Relaxed structures: Fd-3m NdPt2(100) on I41/amd Sn(100)

5 cells of NdPt2(100) on 8 of Sn(100), with [031] along [010]; the film is strained by +4.1% and −4.6% in the plane and +0.9% along its normal. The learned potential PET-MAD placed the film on the substrate, for up to three pairs of terminations. DFT then relaxed up to 6 Å on each side of the interface, with the rest of the substrate held and the rest of the film rigid, and the same atoms of each slab alone.

The interface (30 Nd, 60 Pt and 64 Sn atoms), relaxed in r2SCAN+rVV10:
154
Lattice="0 11.6729 0 -12.7411 0 0 0 0 35.84" pbc="T T F"
Sn -9.995 0.004 6.941
Sn -6.81 0.004 6.941
Sn -3.624 0.004 6.941
Sn -0.439 0.004 6.941
Sn -9.994 2.922 6.902
Sn -6.809 2.922 6.902
Sn -3.623 2.922 6.902
Sn -0.438 2.922 6.902
Sn -9.995 5.84 6.941
Sn -6.81 5.84 6.941
Sn -3.624 5.84 6.941
Sn -0.439 5.84 6.941
Sn -9.994 8.759 6.902
Sn -6.809 8.759 6.902
Sn -3.623 8.759 6.902
Sn -0.438 8.759 6.902
Sn -11.319 2.917 9.642
Sn -8.133 2.917 9.642
Sn -4.948 2.917 9.642
Sn -1.763 2.917 9.642
Sn -11.319 8.753 9.642
Sn -8.133 8.753 9.642
Sn -4.948 8.753 9.642
Sn -1.763 8.753 9.642
Sn -11.792 5.835 9.66
Sn -8.607 5.835 9.66
Sn -5.422 5.835 9.66
Sn -2.237 5.835 9.66
Sn -11.792 11.671 9.66
Sn -8.607 11.671 9.66
Sn -5.422 11.671 9.66
Sn -2.237 11.671 9.66
Sn -3.649 2.939 12.368
Sn -6.926 2.894 12.491
Sn -9.643 5.786 12.497
Sn -0.193 5.767 12.51
Sn -7.113 8.662 12.482
Sn -9.763 11.648 12.539
Sn -10.395 2.897 12.644
Sn -6.413 5.809 12.633
Sn -10.305 8.708 12.618
Sn -3.72 8.752 12.588
Sn -6.449 11.608 12.635
Sn -3.393 11.667 12.567
Sn -3.316 5.836 12.675
Sn -0.143 11.662 12.817
Sn -0.662 8.722 12.971
Sn -0.715 2.924 13.248
Sn -4.835 3.1 15.232
Sn -7.959 11.529 15.169
Sn -7.883 2.889 15.264
Sn -9.963 6.317 15.298
Sn -4.721 8.61 15.306
Sn -3.229 0.585 15.44
Sn -0.26 6.85 15.418
Sn -7.684 8.69 15.383
Sn -11.021 11.493 15.38
Sn -10.739 3.249 15.581
Sn -3.689 5.789 15.667
Sn -0.949 2.997 16.3
Sn -11.274 8.972 16.847
Sn -5.643 0.46 17.189
Pt -11.684 1.435 17.351
Sn -7.651 5.352 17.366
Pt -1.527 5.359 17.421
Pt -3.911 10.108 17.385
Nd -1.059 11.093 17.39
Pt -8.991 7.676 17.478
Sn -2.274 7.971 17.452
Pt -6.414 3.005 17.565
Nd -8.736 1.014 18.169
Nd -11.158 5.372 18.212
Nd -3.476 3.241 18.366
Nd -5.846 7.951 18.351
Pt -3.348 0.304 19.36
Pt -0.833 1.538 19.366
Pt -8.501 3.816 19.406
Pt -3.378 6.244 19.39
Pt -10.988 8.4 19.4
Pt -8.458 9.582 19.397
Pt -5.875 4.971 19.45
Pt -0.721 7.179 19.497
Pt -5.89 10.796 19.464
Pt -11.03 2.597 19.593
Nd -11.223 11.262 20.11
Nd -5.99 1.982 20.346
Nd -0.829 4.347 20.346
Nd -8.504 6.719 20.346
Nd -3.14 9.174 20.294
Pt -7.885 11.421 21.248
Pt -2.762 2.075 21.282
Pt -10.35 4.429 21.334
Pt -3.958 4.438 21.337
Pt -5.263 6.786 21.297
Pt -0.151 9.064 21.302
Pt -9.043 2.109 21.398
Pt -11.57 6.761 21.406
Pt -6.53 9.115 21.39
Pt -1.397 11.47 21.358
Nd -12.213 2.02 22.337
Nd -7.136 4.41 22.304
Nd -2.074 6.731 22.3
Nd -9.689 9.118 22.293
Nd -4.606 11.393 22.324
Pt -9.691 0.298 23.25
Pt -7.141 1.463 23.246
Pt -4.595 2.632 23.25
Pt -2.045 3.797 23.246
Pt -12.239 4.967 23.25
Pt -9.689 6.132 23.246
Pt -7.143 7.302 23.25
Pt -4.593 8.467 23.246
Pt -2.047 9.636 23.25
Pt -12.238 10.801 23.246
Nd -2.042 0.863 24.233
Nd -9.686 3.198 24.233
Nd -4.59 5.532 24.233
Nd -12.234 7.867 24.233
Nd -7.138 10.202 24.233
Pt -11.616 0.895 25.243
Pt -5.264 0.893 25.238
Pt -6.519 3.229 25.243
Pt -0.168 3.228 25.238
Pt -7.813 5.562 25.238
Pt -1.423 5.564 25.243
Pt -9.068 7.899 25.243
Pt -2.716 7.897 25.238
Pt -10.361 10.232 25.238
Pt -3.971 10.233 25.243
Nd -8.426 0.804 26.247
Nd -3.33 3.139 26.247
Nd -10.974 5.473 26.247
Nd -5.878 7.808 26.247
Nd -0.781 10.143 26.247
Pt -3.361 0.364 27.198
Pt -0.831 1.503 27.172
Pt -11.006 2.698 27.198
Pt -8.476 3.838 27.172
Pt -5.909 5.033 27.198
Pt -3.379 6.172 27.172
Pt -0.813 7.367 27.198
Pt -11.024 8.507 27.172
Pt -8.458 9.702 27.198
Pt -5.927 10.842 27.172
Nd -5.926 1.968 28.422
Nd -0.83 4.303 28.422
Nd -8.474 6.637 28.422
Nd -3.378 8.972 28.422
Nd -11.022 11.306 28.422
Pt -8.971 1.737 28.773
Pt -3.875 4.072 28.773
Pt -11.519 6.407 28.773
Pt -6.423 8.741 28.773
Pt -1.327 11.076 28.773

The strained slab of Fd-3m NdPt2(100) alone (30 Nd and 60 Pt atoms), relaxed in r2SCAN+rVV10:
90
Lattice="0 11.6729 0 -12.7411 0 0 0 0 25.6" pbc="T T F"
Pt -11.564 0.446 7.431
Pt -6.468 2.781 7.43
Pt -1.373 5.115 7.43
Pt -9.018 7.45 7.43
Pt -3.921 9.785 7.43
Nd -8.481 0.756 7.903
Nd -3.386 3.091 7.904
Nd -11.031 5.426 7.904
Nd -5.934 7.761 7.904
Nd -0.838 10.096 7.905
Pt -0.842 1.51 8.914
Pt -8.487 3.845 8.914
Pt -3.39 6.18 8.914
Pt -11.035 8.514 8.914
Pt -5.938 10.849 8.914
Pt -3.432 0.229 8.982
Pt -11.077 2.564 8.982
Pt -5.981 4.898 8.982
Pt -0.885 7.233 8.982
Pt -8.529 9.567 8.982
Nd -5.865 1.914 9.952
Nd -0.768 4.248 9.952
Nd -8.413 6.583 9.952
Nd -3.317 8.917 9.952
Nd -10.961 11.252 9.952
Pt -9.031 2.01 10.817
Pt -3.935 4.345 10.817
Pt -11.58 6.68 10.817
Pt -6.483 9.014 10.817
Pt -1.387 11.349 10.817
Pt -2.717 1.973 10.869
Pt -10.362 4.307 10.869
Pt -5.266 6.642 10.869
Pt -0.169 8.977 10.869
Pt -7.814 11.311 10.869
Nd -12.235 1.978 11.896
Nd -7.139 4.313 11.896
Nd -2.042 6.647 11.896
Nd -9.687 8.982 11.896
Nd -4.59 11.316 11.896
Pt -9.697 0.258 12.793
Pt -7.146 1.423 12.789
Pt -4.6 2.593 12.793
Pt -2.05 3.758 12.789
Pt -12.245 4.927 12.793
Pt -9.695 6.092 12.789
Pt -7.148 7.262 12.793
Pt -4.598 8.427 12.789
Pt -2.052 9.596 12.793
Pt -12.243 10.761 12.789
Nd -2.047 0.823 13.776
Nd -9.691 3.158 13.776
Nd -4.595 5.493 13.776
Nd -12.24 7.827 13.776
Nd -7.143 10.162 13.776
Pt -11.621 0.855 14.786
Pt -5.27 0.853 14.781
Pt -6.525 3.19 14.786
Pt -0.173 3.188 14.781
Pt -7.818 5.522 14.781
Pt -1.428 5.524 14.786
Pt -9.073 7.859 14.786
Pt -2.721 7.857 14.781
Pt -10.366 10.192 14.781
Pt -3.976 10.193 14.786
Nd -8.431 0.764 15.79
Nd -3.335 3.099 15.79
Nd -10.979 5.434 15.79
Nd -5.883 7.768 15.79
Nd -0.786 10.103 15.79
Pt -3.366 0.324 16.741
Pt -0.836 1.464 16.715
Pt -11.011 2.659 16.741
Pt -8.481 3.798 16.715
Pt -5.915 4.993 16.741
Pt -3.384 6.133 16.715
Pt -0.818 7.328 16.741
Pt -11.029 8.467 16.715
Pt -8.463 9.662 16.741
Pt -5.933 10.802 16.715
Nd -5.931 1.928 17.965
Nd -0.835 4.263 17.965
Nd -8.479 6.597 17.965
Nd -3.383 8.932 17.965
Nd -11.028 11.267 17.965
Pt -8.976 1.698 18.316
Pt -3.88 4.032 18.316
Pt -11.525 6.367 18.316
Pt -6.428 8.701 18.316
Pt -1.332 11.036 18.316

The interface (30 Nd, 60 Pt and 64 Sn atoms), relaxed in r2SCAN+rVV10:
154
Lattice="0 11.6729 0 -12.7411 0 0 0 0 35.84" pbc="T T F"
Sn -9.994 2.922 7.011
Sn -6.809 2.922 7.011
Sn -3.623 2.922 7.011
Sn -0.438 2.922 7.011
Sn -9.994 8.759 7.011
Sn -6.809 8.759 7.011
Sn -3.623 8.759 7.011
Sn -0.438 8.759 7.011
Sn -9.995 0.004 7.05
Sn -6.81 0.004 7.05
Sn -3.624 0.004 7.05
Sn -0.439 0.004 7.05
Sn -9.995 5.84 7.05
Sn -6.81 5.84 7.05
Sn -3.624 5.84 7.05
Sn -0.439 5.84 7.05
Sn -11.319 2.917 9.751
Sn -8.133 2.917 9.751
Sn -4.948 2.917 9.751
Sn -1.763 2.917 9.751
Sn -11.792 5.835 9.769
Sn -8.607 5.835 9.769
Sn -5.422 5.835 9.769
Sn -2.237 5.835 9.769
Sn -11.319 8.753 9.751
Sn -8.133 8.753 9.751
Sn -4.948 8.753 9.751
Sn -1.763 8.753 9.751
Sn -11.792 11.671 9.769
Sn -8.607 11.671 9.769
Sn -5.422 11.671 9.769
Sn -2.237 11.671 9.769
Sn -3.565 2.97 12.349
Sn -10.018 0.083 12.378
Sn -0.759 8.798 12.636
Sn -3.198 5.892 12.713
Sn -3.351 11.656 12.674
Sn -10.29 3.104 12.762
Sn -6.484 5.8 12.807
Sn -0.021 5.893 12.762
Sn -10.403 8.721 12.816
Sn -4.101 8.71 12.85
Sn -7.19 8.759 12.809
Sn -6.424 0.009 12.864
Sn -7.228 2.898 12.932
Sn -0.206 0.04 12.973
Sn -0.666 2.947 13.022
Sn -9.521 5.966 13.573
Sn -4.701 2.734 14.927
Sn -9.03 11.522 15.008
Sn -2.274 8.497 15.235
Sn -2.958 5.277 15.645
Sn -2.779 11.486 15.604
Sn -10.947 3.333 15.688
Sn -12.609 6.19 15.722
Sn -11.06 9.134 15.707
Sn -12.225 0.094 15.849
Sn -6.071 5.861 15.779
Sn -7.573 8.662 15.765
Sn -6.005 0.043 15.906
Sn -7.655 2.569 15.919
Sn -1.302 2.906 15.979
Sn -9.394 5.971 16.722
Sn -4.288 8.446 17.435
Pt -1.681 6.669 17.731
Pt -1.683 0.893 17.782
Pt -11.936 1.981 17.813
Pt -6.952 4.395 17.824
Pt -11.709 7.605 17.838
Pt -9.306 8.866 17.826
Pt -9.405 3.21 17.885
Pt -4.361 5.608 17.904
Pt -6.711 10.025 17.895
Pt -4.19 11.232 17.884
Nd -4.337 2.583 18.143
Nd -1.098 9.703 18.099
Nd -9.319 0.201 18.173
Nd -12.072 4.794 18.713
Nd -6.988 7.152 18.833
Pt -11.261 9.553 19.745
Pt -12.506 0.243 19.807
Pt -6.184 0.244 19.781
Pt -1.097 2.54 19.829
Pt -7.404 2.578 19.781
Pt -2.377 4.901 19.769
Pt -3.559 7.284 19.849
Pt -8.775 4.853 19.907
Pt -9.958 7.257 19.92
Pt -4.907 9.6 19.954
Nd -2.957 0.188 20.554
Nd -10.561 2.463 20.648
Nd -0.537 7.312 20.622
Nd -5.447 4.806 20.661
Nd -8.106 9.668 20.68
Pt -8.064 0.827 21.709
Pt -5.507 1.971 21.7
Pt -2.972 3.145 21.712
Pt -0.433 4.348 21.692
Pt -10.653 5.474 21.746
Pt -5.523 7.766 21.738
Pt -0.427 10.147 21.705
Pt -10.61 11.3 21.697
Pt -8.07 6.646 21.767
Pt -2.987 8.981 21.788
Nd -0.454 1.392 22.601
Nd -8.063 3.726 22.624
Nd -2.967 6.045 22.648
Nd -10.657 8.393 22.621
Nd -5.516 10.762 22.644
Pt -9.94 1.395 23.648
Pt -3.624 1.363 23.618
Pt -11.268 3.698 23.618
Pt -4.843 3.73 23.648
Pt -6.172 6.032 23.618
Pt -12.488 6.064 23.648
Pt -7.391 8.399 23.648
Pt -1.076 8.367 23.618
Pt -8.72 10.701 23.618
Pt -2.295 10.733 23.648
Nd -6.749 1.421 24.62
Nd -1.653 3.755 24.62
Nd -9.298 6.09 24.62
Nd -4.201 8.425 24.62
Nd -11.846 10.759 24.62
Pt -1.724 0.907 25.608
Pt -9.369 3.242 25.608
Pt -4.272 5.576 25.608
Pt -11.917 7.911 25.608
Pt -6.821 10.245 25.608
Pt -11.796 1.893 25.656
Pt -6.7 4.227 25.656
Pt -1.603 6.562 25.656
Pt -9.248 8.896 25.656
Pt -4.152 11.231 25.656
Nd -9.228 0.182 26.561
Nd -4.132 2.516 26.561
Nd -11.776 4.851 26.561
Nd -6.68 7.186 26.561
Nd -1.583 9.52 26.561
Pt -0.047 0.069 27.574
Pt -5.981 0.426 27.586
Pt -7.692 2.403 27.574
Pt -0.884 2.76 27.586
Pt -2.595 4.738 27.574
Pt -8.529 5.095 27.586
Pt -10.24 7.072 27.574
Pt -3.433 7.429 27.586
Pt -5.143 9.407 27.574
Pt -11.077 9.764 27.586
Nd -11.234 2.016 28.702
Nd -6.137 4.351 28.702
Nd -1.041 6.686 28.702
Nd -8.685 9.02 28.702
Nd -3.589 11.355 28.702

The strained slab of Fd-3m NdPt2(100) alone (30 Nd and 60 Pt atoms), relaxed in r2SCAN+rVV10:
90
Lattice="0 11.6729 0 -12.7411 0 0 0 0 24" pbc="T T F"
Pt -1.72 0.734 6.724
Pt -11.838 2.036 6.737
Pt -9.364 3.065 6.727
Pt -6.74 4.368 6.741
Pt -4.27 5.399 6.726
Pt -1.644 6.707 6.74
Pt -11.914 7.734 6.727
Pt -9.289 9.041 6.738
Pt -6.82 10.076 6.728
Pt -4.194 11.379 6.74
Nd -9.318 0.224 7.239
Nd -4.229 2.548 7.24
Nd -11.875 4.884 7.238
Nd -6.78 7.221 7.234
Nd -1.677 9.559 7.234
Pt -12.489 0.246 8.549
Pt -6.183 0.186 8.548
Pt -1.09 2.52 8.544
Pt -8.733 4.856 8.544
Pt -2.299 4.914 8.547
Pt -9.942 7.249 8.546
Pt -3.636 7.192 8.54
Pt -11.278 9.526 8.541
Pt -4.846 9.583 8.548
Pt -7.394 2.581 8.554
Nd -2.954 0.215 9.43
Nd -10.603 2.55 9.43
Nd -5.505 4.887 9.428
Nd -0.409 7.221 9.43
Nd -8.053 9.555 9.429
Pt -5.489 1.958 10.405
Pt -2.934 3.167 10.447
Pt -0.395 4.294 10.402
Pt -10.579 5.501 10.445
Pt -8.04 6.629 10.402
Pt -5.48 7.834 10.446
Pt -2.941 8.961 10.401
Pt -0.382 10.169 10.447
Pt -10.584 11.297 10.401
Pt -8.027 0.831 10.451
Nd -0.415 1.386 11.396
Nd -8.061 3.722 11.397
Nd -2.964 6.055 11.394
Nd -10.608 8.39 11.395
Nd -5.511 10.723 11.397
Pt -3.611 1.354 12.327
Pt -11.256 3.688 12.327
Pt -6.16 6.023 12.327
Pt -1.063 8.357 12.327
Pt -8.708 10.692 12.327
Pt -9.927 1.386 12.357
Pt -4.831 3.72 12.357
Pt -12.475 6.055 12.357
Pt -7.379 8.389 12.357
Pt -2.282 10.724 12.357
Nd -6.737 1.411 13.328
Nd -1.64 3.746 13.328
Nd -9.285 6.08 13.328
Nd -4.189 8.415 13.328
Nd -11.833 10.749 13.328
Pt -1.712 0.898 14.317
Pt -9.356 3.232 14.317
Pt -4.26 5.567 14.317
Pt -11.905 7.901 14.317
Pt -6.808 10.236 14.317
Pt -11.784 1.883 14.364
Pt -6.687 4.218 14.364
Pt -1.591 6.552 14.364
Pt -9.236 8.887 14.364
Pt -4.139 11.222 14.364
Nd -9.216 0.172 15.269
Nd -4.119 2.507 15.269
Nd -11.764 4.841 15.269
Nd -6.667 7.176 15.269
Nd -1.571 9.511 15.269
Pt -0.035 0.059 16.283
Pt -5.968 0.416 16.294
Pt -7.679 2.394 16.283
Pt -0.872 2.751 16.294
Pt -2.583 4.728 16.283
Pt -8.517 5.085 16.294
Pt -10.227 7.063 16.283
Pt -3.42 7.42 16.294
Pt -5.131 9.398 16.283
Pt -11.065 9.755 16.294
Nd -11.221 2.007 17.411
Nd -6.125 4.341 17.411
Nd -1.028 6.676 17.411
Nd -8.673 9.011 17.411
Nd -3.576 11.345 17.411

The interface (30 Nd, 60 Pt and 64 Sn atoms), relaxed in r2SCAN+rVV10:
154
Lattice="0 11.6729 0 -12.7411 0 0 0 0 35.84" pbc="T T F"
Sn -9.994 2.922 7.022
Sn -6.809 2.922 7.022
Sn -3.623 2.922 7.022
Sn -0.438 2.922 7.022
Sn -9.994 8.759 7.022
Sn -6.809 8.759 7.022
Sn -3.623 8.759 7.022
Sn -0.438 8.759 7.022
Sn -9.995 0.004 7.062
Sn -6.81 0.004 7.062
Sn -3.624 0.004 7.062
Sn -0.439 0.004 7.062
Sn -9.995 5.84 7.062
Sn -6.81 5.84 7.062
Sn -3.624 5.84 7.062
Sn -0.439 5.84 7.062
Sn -11.319 2.917 9.762
Sn -8.133 2.917 9.762
Sn -4.948 2.917 9.762
Sn -1.763 2.917 9.762
Sn -11.792 5.835 9.78
Sn -8.607 5.835 9.78
Sn -5.422 5.835 9.78
Sn -2.237 5.835 9.78
Sn -11.319 8.753 9.762
Sn -8.133 8.753 9.762
Sn -4.948 8.753 9.762
Sn -1.763 8.753 9.762
Sn -11.792 11.671 9.78
Sn -8.607 11.671 9.78
Sn -5.422 11.671 9.78
Sn -2.237 11.671 9.78
Sn -6.485 5.89 12.548
Sn -9.505 11.443 12.542
Sn -0.944 2.77 12.648
Sn -6.388 2.892 12.566
Sn -10.274 8.585 12.61
Sn -0.885 8.817 12.59
Sn -3.885 9.556 12.623
Sn -10.486 2.756 12.688
Sn -12.438 5.436 12.721
Sn -6.416 11.553 12.785
Sn -3.352 5.721 13.03
Sn -9.454 5.695 13.078
Sn -7.279 8.71 13.328
Sn -0.018 11.617 13.321
Sn -3.865 3 14.177
Sn -2.879 0.2 14.328
Sn -4.782 7.746 14.758
Sn -8.326 3.026 14.85
Sn -1.15 6.731 14.924
Sn -11.721 8.771 15.146
Sn -10.317 0.584 15.179
Sn -8.88 7.411 15.668
Sn -6.862 0.041 15.761
Sn -10.176 4.692 16.484
Sn -2.098 2.298 16.635
Nd -3.752 5.359 16.797
Sn -7.011 5.23 16.915
Sn -5.461 2.416 16.954
Sn -2.601 8.553 16.988
Sn -9.627 10.059 17.044
Nd -0.48 10.964 16.983
Sn -4.115 11.319 16.99
Sn -0.49 4.78 17.124
Sn -11.89 2.172 17.152
Nd -6.231 8.875 17.516
Nd -8.644 2.081 18.12
Nd -11.359 7.171 18.143
Pt -3.475 1.664 18.914
Pt -8.734 5.161 18.988
Pt -6.115 0.55 19.084
Pt -11.222 3.976 19.113
Pt -6.121 6.367 19.142
Pt -3.662 7.473 19.129
Pt -1.03 8.677 19.155
Pt -11.277 9.948 19.169
Pt -1.025 2.895 19.252
Pt -8.585 10.886 19.252
Nd -5.864 3.522 19.918
Nd -3.493 10.422 19.935
Nd -1.332 5.728 20.036
Nd -11.488 1.011 20.099
Nd -8.55 8.073 20.102
Pt -8.063 1.082 21.049
Pt -9.306 3.428 21.028
Pt -10.556 5.796 20.988
Pt -1.723 1.079 21.08
Pt -3.062 3.347 21.061
Pt -4.213 5.787 21.123
Pt -11.864 8.089 21.054
Pt -5.518 8.098 21.069
Pt -0.463 10.384 21.133
Pt -6.648 10.475 21.073
Nd -4.89 1.063 21.971
Nd -12.466 3.481 21.989
Nd -7.43 5.69 21.996
Nd -9.957 10.431 22.027
Nd -2.326 8.103 22.065
Pt -12.526 0.502 23.008
Pt -9.967 1.685 22.973
Pt -7.412 2.829 22.967
Pt -4.893 4.002 22.999
Pt -2.308 5.124 22.995
Pt -12.507 6.322 22.961
Pt -9.954 7.491 22.979
Pt -7.435 8.696 22.971
Pt -4.85 9.812 23.014
Pt -2.352 11.014 23.002
Nd -2.317 2.25 23.932
Nd -9.962 4.584 23.932
Nd -4.866 6.919 23.932
Nd -12.51 9.253 23.932
Nd -7.414 11.588 23.932
Pt -11.88 2.233 24.915
Pt -5.495 2.252 24.904
Pt -6.783 4.567 24.915
Pt -0.399 4.586 24.904
Pt -8.043 6.921 24.904
Pt -1.687 6.902 24.915
Pt -9.331 9.236 24.915
Pt -2.947 9.255 24.904
Pt -10.592 11.59 24.904
Pt -4.235 11.571 24.915
Nd -8.693 2.249 26.026
Nd -3.596 4.584 26.026
Nd -11.241 6.918 26.026
Nd -6.144 9.253 26.026
Nd -1.048 11.587 26.026
Pt -6.114 0.508 26.84
Pt -3.612 1.661 26.835
Pt -1.017 2.842 26.84
Pt -11.257 3.996 26.835
Pt -8.662 5.177 26.84
Pt -6.16 6.33 26.835
Pt -3.566 7.511 26.84
Pt -1.064 8.665 26.835
Pt -11.21 9.846 26.84
Pt -8.708 10.999 26.835
Nd -11.241 1.082 28.377
Nd -6.145 3.417 28.377
Nd -1.049 5.751 28.377
Nd -8.693 8.086 28.377
Nd -3.597 10.42 28.377
Pt -1.719 1.019 28.706
Pt -8.021 1.155 28.702
Pt -9.363 3.354 28.706
Pt -2.925 3.49 28.702
Pt -4.267 5.689 28.706
Pt -10.57 5.824 28.702
Pt -11.912 8.023 28.706
Pt -5.473 8.159 28.702
Pt -6.815 10.358 28.706
Pt -0.377 10.494 28.702

The strained slab of Fd-3m NdPt2(100) alone (30 Nd and 60 Pt atoms), relaxed in r2SCAN+rVV10:
90
Lattice="0 11.6729 0 -12.7411 0 0 0 0 25.6" pbc="T T F"
Nd -5.237 7.37 6.964
Nd -6.891 11.18 6.997
Nd -1.027 11.338 8.418
Nd -11.268 7.068 8.47
Nd -8.218 2.892 8.648
Nd -4.453 3.768 8.745
Pt -8.687 11.287 8.984
Pt -6.242 6.024 9.108
Pt -3.617 7.238 9.052
Pt -6.093 0.903 9.17
Pt -0.876 2.637 9.206
Pt -11.364 4.051 9.205
Pt -10.973 9.904 9.245
Pt -3.397 1.163 9.266
Pt -8.877 5.614 9.281
Pt -1.285 8.515 9.26
Nd -8.026 8.432 9.465
Nd -4.241 10.084 9.595
Nd -1.272 5.552 9.986
Nd -11.107 1.133 10.077
Pt -8.11 1.122 11.132
Pt -2.953 3.319 11.113
Pt -4.24 5.662 11.128
Pt -5.578 7.968 11.088
Pt -11.952 8.059 11.113
Pt -0.357 10.421 11.061
Pt -6.756 10.502 11.082
Pt -1.576 1.069 11.229
Pt -9.368 3.466 11.166
Pt -10.76 5.717 11.195
Nd -4.943 1.201 11.916
Nd -7.361 5.581 11.889
Nd -2.362 8.16 12.005
Nd -9.913 10.243 12.002
Nd -12.522 3.394 12.094
Pt -10.012 1.606 13.026
Pt -2.308 5.158 13.003
Pt -7.47 8.636 12.985
Pt -4.843 9.809 12.979
Pt -12.474 0.41 13.068
Pt -7.466 2.767 13.12
Pt -4.85 3.996 13.114
Pt -12.59 6.346 13.057
Pt -10.014 7.434 13.078
Pt -2.302 10.982 13.064
Nd -2.333 2.215 13.983
Nd -9.977 4.549 13.983
Nd -4.881 6.884 13.983
Nd -12.526 9.219 13.983
Nd -7.429 11.553 13.983
Pt -11.895 2.198 14.966
Pt -5.511 2.217 14.954
Pt -6.798 4.532 14.966
Pt -0.414 4.551 14.954
Pt -8.059 6.886 14.954
Pt -1.702 6.867 14.966
Pt -9.347 9.202 14.966
Pt -2.963 9.221 14.954
Pt -4.25 11.536 14.966
Pt -10.607 11.555 14.954
Nd -8.708 2.214 16.077
Nd -3.612 4.549 16.077
Nd -11.256 6.883 16.077
Nd -6.16 9.218 16.077
Nd -1.063 11.553 16.077
Pt -6.129 0.473 16.891
Pt -3.627 1.626 16.886
Pt -1.033 2.807 16.891
Pt -11.272 3.961 16.886
Pt -8.678 5.142 16.891
Pt -6.176 6.295 16.886
Pt -3.581 7.476 16.891
Pt -1.079 8.63 16.886
Pt -11.226 9.811 16.891
Pt -8.724 10.965 16.886
Nd -11.257 1.047 18.428
Nd -6.161 3.382 18.428
Nd -1.064 5.716 18.428
Nd -8.709 8.051 18.428
Nd -3.612 10.385 18.428
Pt -1.734 0.985 18.756
Pt -8.037 1.12 18.753
Pt -9.379 3.319 18.756
Pt -2.941 3.455 18.753
Pt -4.282 5.654 18.756
Pt -10.585 5.79 18.753
Pt -11.927 7.988 18.756
Pt -5.489 8.124 18.753
Pt -6.831 10.323 18.756
Pt -0.392 10.459 18.753
